Relaxed structures from a DFT study of a free-standing (112) film of 8 cation layers cut from tetragonal (P42/nmc) Hf0.5Zr0.5O2; indexed on a 3.6 × 3.6 × 5.2 Å cell, Hf and Zr in alternate planes, at -1.5% biaxial strain, bare

They can include metastable forms, forms that only their symmetry keeps from distorting, and reference structures, such as a clean host or a free molecule. Many lattices were held, and may come from another functional. Learned potentials proposed many of the starting structures, and made any amorphous part.

A bulk crystal (Hf0.5Zr0.5O2), relaxed in r2SCAN+rVV10 with the lattice of the film's plane held:
{"group": "C2", "cell": {"a": 5.076, "b": 4.987, "c": 5.185, "beta": 91.9}, "sites": [["Hf", "2b", 0, 0.0085, 0.5], ["O", "4c", 0.2478, 0.2496, 0.7973], ["O", "4c", 0.248, 0.7488, 0.6994], ["Zr", "2a", 0, 0.4948, 0]]}

A film (8 Hf, 32 O and 8 Zr atoms), relaxed in r2SCAN+rVV10:
48
Lattice="4.9865 0 0 0 7.1348 0 0 0 28.1" pbc="T T F"
O 3.215 5.649 6.976
O 1.088 1.988 7.349
O 3.475 2.254 7.588
Zr 2.319 0.294 7.701
Hf 2.361 4.004 7.734
O 0.972 5.77 7.791
Hf 4.863 2.129 9.021
O 3.684 0.172 9.217
O 1.156 3.709 9.415
O 3.634 4.178 9.355
Zr 0.088 5.733 9.545
O 1.225 0.597 9.56
O 3.981 2.059 10.983
O 1.53 5.673 10.972
Hf 2.573 0.427 11.247
Zr 2.612 3.95 11.255
O 3.945 5.915 11.437
O 1.577 2.259 11.626
O 1.283 0.185 12.904
Zr 0.079 2.209 12.986
O 3.799 3.841 12.952
O 3.744 0.611 13.229
O 1.309 4.225 13.203
Hf 4.961 5.774 13.219
O 1.176 2.092 14.739
O 3.691 5.631 14.821
Zr 2.46 0.496 14.876
Hf 2.402 4.023 14.953
O 1.174 6.027 15.092
O 3.649 2.421 15.152
O 1.022 3.961 16.421
O 3.621 0.342 16.606
Hf 4.89 2.336 16.77
Zr 4.93 5.801 16.793
O 1.103 0.666 16.923
O 3.601 4.18 17.076
Hf 2.447 0.547 18.433
O 1.316 5.721 18.439
O 3.924 2.013 18.665
O 1.412 2.535 18.667
O 3.834 6.14 18.833
Zr 2.684 4.156 19.041
O 1.574 0.476 20.216
Zr 0.172 2.164 20.338
Hf 0.26 5.98 20.302
O 4.16 4.018 20.408
O 1.57 4.476 20.718
O 4.328 0.574 21.124

A film (8 Hf, 32 O and 8 Zr atoms), relaxed in r2SCAN+rVV10:
48
Lattice="4.9865 0 0 0 7.1348 0 0 0 28.1" pbc="T T F"
O 3.063 5.637 7
O 0.94 1.947 7.399
O 3.329 2.258 7.648
Zr 2.172 0.28 7.746
Hf 2.217 4.005 7.777
O 0.83 5.765 7.85
Hf 4.72 2.112 9.076
O 3.547 0.159 9.251
O 3.471 4.198 9.404
O 1 3.71 9.453
O 1.087 0.572 9.625
Zr 4.926 5.723 9.605
O 3.813 2.055 11.011
O 1.302 5.646 11.124
Hf 2.439 0.451 11.304
Zr 2.469 3.929 11.299
O 3.758 5.921 11.475
O 1.408 2.267 11.667
O 3.696 3.839 12.949
O 1.2 0.222 12.993
Zr 4.965 2.203 13.121
Hf 4.916 5.79 13.168
O 3.658 0.612 13.251
O 1.202 4.188 13.292
O 1.164 2.075 14.85
O 3.696 5.633 14.808
Hf 2.423 4.032 14.931
Zr 2.472 0.483 14.98
O 3.692 2.464 15.109
O 1.204 5.982 15.151
O 3.903 0.418 16.432
O 1.266 3.901 16.625
Hf 4.933 2.235 16.796
Zr 4.964 5.891 16.801
O 3.798 4.174 16.977
O 1.322 0.631 17.088
O 3.582 2.114 18.476
Zr 2.434 4.097 18.494
O 3.495 6.111 18.645
O 0.978 5.623 18.697
O 1.056 2.527 18.848
Hf 2.229 0.574 19.023
O 3.323 4.055 20.249
Hf 4.709 5.819 20.323
Zr 4.668 2.407 20.353
O 0.839 0.429 20.452
O 3.437 0.733 20.7
O 0.569 4.185 21.1

A film (8 Hf, 32 O and 8 Zr atoms), relaxed in r2SCAN+rVV10:
48
Lattice="4.9865 0 0 0 7.1348 0 0 0 29.3" pbc="T T F"
O 1.895 1.807 7.023
O 3.514 5.236 7.793
O 1.055 6.069 7.841
Zr 2.56 0.222 8.012
Hf 2.63 3.421 8.041
O 3.96 1.945 8.28
O 1.017 3.503 9.157
Zr 0.021 5.4 9.339
O 1.496 0.778 9.755
O 3.878 7.08 9.86
Hf 4.838 1.966 10.057
O 3.625 3.819 10.071
O 1.4 5.452 10.984
Hf 2.382 0.118 11.505
O 1.074 2.521 11.748
O 3.608 1.805 11.765
Zr 2.557 3.948 11.87
O 3.596 5.807 12.274
O 1.048 0.167 13.03
Zr 0.062 2.119 13.493
O 3.68 3.675 13.682
O 1.219 4.322 13.671
Hf 4.823 5.838 13.892
O 3.857 0.602 14.266
O 1.365 2.092 15.036
Hf 2.33 3.991 15.409
O 3.713 5.506 15.633
O 1.187 6.155 15.619
Zr 2.556 0.576 15.81
O 3.543 2.527 16.27
O 1.102 4.022 17.027
Zr 0.065 5.881 17.432
O 1.115 0.887 17.539
O 3.57 0.176 17.554
Hf 4.876 2.575 17.796
O 3.894 4.378 18.317
Hf 2.346 0.726 19.246
O 1.133 6.007 19.232
O 1.385 2.748 19.442
O 3.987 1.92 19.547
Zr 2.518 4.425 19.964
O 3.513 6.325 20.144
O 1.467 0.746 21.023
Zr 0.068 2.47 21.29
Hf 0.139 6.403 21.261
O 3.558 3.769 21.463
O 1.029 4.592 21.51
O 4.388 0.886 22.277
